Relaxed crystal structures

BaSr3Ti2Tc2O12 (P4/mmm), relaxed in r2SCAN:
{"group": "P4/mmm", "cell": {"a": 11.186, "c": 3.948}, "sites": [["Ba", "2e", 0, 0.5, 0.5], ["Sr", "1b", 0, 0, 0.5], ["Sr", "1d", 0.5, 0.5, 0.5], ["Sr", "4k", 0.2533, 0.2533, 0.5], ["Tc", "4l", 0.2495, 0, 0], ["Ti", "4n", 0.2535, 0.5, 0], ["O", "4j", 0.1249, 0.1249, 0], ["O", "4j", 0.3765, 0.3765, 0], ["O", "8p", 0.374, 0.1304, 0], ["O", "4m", 0.2479, 0, 0.5], ["O", "4o", 0.2559, 0.5, 0.5]]}

TiTcO4 (C2/m), relaxed in r2SCAN:
{"group": "C2/m", "cell": {"a": 9.364, "b": 5.82, "c": 4.691, "beta": 91.39}, "sites": [["Tc", "4g", 0, 0.7252, 0], ["Ti", "4i", 0.2304, 0, 0.5078], ["O", "8j", 0.1524, 0.2589, 0.3073], ["O", "4i", 0.3885, 0, 0.2111], ["O", "4i", 0.0926, 0, 0.8073]]}

KSrTiRuO6 (Pmmm), relaxed in r2SCAN:
{"group": "Pmmm", "cell": {"a": 5.531, "b": 5.531, "c": 3.879}, "sites": [["K", "1d", 0.5, 0, 0.5], ["Sr", "1g", 0, 0.5, 0.5], ["Ru", "1a", 0, 0, 0], ["Ti", "1f", 0.5, 0.5, 0], ["O", "1c", 0, 0, 0.5], ["O", "1h", 0.5, 0.5, 0.5], ["O", "4y", 0.2407, 0.2556, 0]]}

Sr2TiReO6 (P4/mcc), relaxed in r2SCAN:
{"group": "P4/mcc", "cell": {"a": 5.571, "c": 7.859}, "sites": [["Sr", "4f", 0, 0.5, 0.25], ["Re", "2b", 0, 0, 0], ["Ti", "2d", 0.5, 0.5, 0], ["O", "2a", 0, 0, 0.25], ["O", "2c", 0.5, 0.5, 0.25], ["O", "8m", 0.2703, 0.2341, 0]]}

SrLaTiMoO6 (Pmmm), relaxed in r2SCAN:
{"group": "Pmmm", "cell": {"a": 5.646, "b": 5.571, "c": 3.973}, "sites": [["La", "1d", 0.5, 0, 0.5], ["Sr", "1g", 0, 0.5, 0.5], ["Mo", "1a", 0, 0, 0], ["Ti", "1f", 0.5, 0.5, 0], ["O", "1c", 0, 0, 0.5], ["O", "1h", 0.5, 0.5, 0.5], ["O", "4y", 0.2629, 0.2493, 0]]}

BaSr7Ti4Tc4O24 (P4/mmm), relaxed in r2SCAN:
{"group": "P4/mmm", "cell": {"a": 11.161, "c": 3.938}, "sites": [["Sr", "2e", 0, 0.5, 0.5], ["Sr", "1b", 0, 0, 0.5], ["Ba", "1d", 0.5, 0.5, 0.5], ["Sr", "4k", 0.2528, 0.2528, 0.5], ["Tc", "4l", 0.2511, 0, 0], ["Ti", "4n", 0.2479, 0.5, 0], ["O", "4j", 0.1257, 0.1257, 0], ["O", "4j", 0.3719, 0.3719, 0], ["O", "8p", 0.3773, 0.1255, 0], ["O", "4m", 0.2518, 0, 0.5], ["O", "4o", 0.2474, 0.5, 0.5]]}

Sr15Ti6Tc4O35 (Immm), relaxed in r2SCAN:
{"group": "Immm", "cell": {"a": 3.918, "b": 19.609, "c": 20.424}, "sites": [["Sr", "2c", 0.5, 0.5, 0], ["Sr", "4h", 0, 0.2035, 0.5], ["Sr", "4h", 0, 0.4006, 0.5], ["Sr", "4i", 0, 0, 0.314], ["Sr", "8l", 0, 0.2008, 0.3149], ["Sr", "8l", 0, 0.4001, 0.3165], ["Ti", "4i", 0, 0, 0.0973], ["Ti", "8l", 0, 0.1992, 0.0977], ["Tc", "8l", 0, 0.3991, 0.0981], ["O", "2a", 0, 0, 0], ["O", "4g", 0, 0.1997, 0], ["O", "4g", 0, 0.4001, 0], ["O", "4i", 0, 0, 0.1929], ["O", "8l", 0, 0.1995, 0.1933], ["O", "8l", 0, 0.3984, 0.1968], ["O", "4j", 0.5, 0, 0.0957], ["O", "8l", 0.5, 0.1988, 0.0958], ["O", "8l", 0.5, 0.3991, 0.0975], ["O", "8l", 0, 0.0996, 0.096], ["O", "8l", 0, 0.2979, 0.0964], ["O", "4j", 0, 0.5, 0.0984]]}

BaSr7Ti4Tc4O24 (Pmmm), relaxed in r2SCAN:
{"group": "Pmmm", "cell": {"a": 11.17, "b": 11.145, "c": 3.938}, "sites": [["Ba", "1g", 0, 0.5, 0.5], ["Sr", "1d", 0.5, 0, 0.5], ["Sr", "1c", 0, 0, 0.5], ["Sr", "1h", 0.5, 0.5, 0.5], ["Sr", "4z", 0.2538, 0.2527, 0.5], ["Tc", "2i", 0.2517, 0, 0], ["Tc", "2m", 0, 0.2493, 0], ["Ti", "2k", 0.254, 0.5, 0], ["Ti", "2o", 0.5, 0.2505, 0], ["O", "4y", 0.1258, 0.1248, 0], ["O", "4y", 0.3764, 0.3752, 0], ["O", "4y", 0.3773, 0.1268, 0], ["O", "4y", 0.1305, 0.3739, 0], ["O", "2j", 0.2531, 0, 0.5], ["O", "2n", 0, 0.2473, 0.5], ["O", "2l", 0.2566, 0.5, 0.5], ["O", "2p", 0.5, 0.2517, 0.5]]}
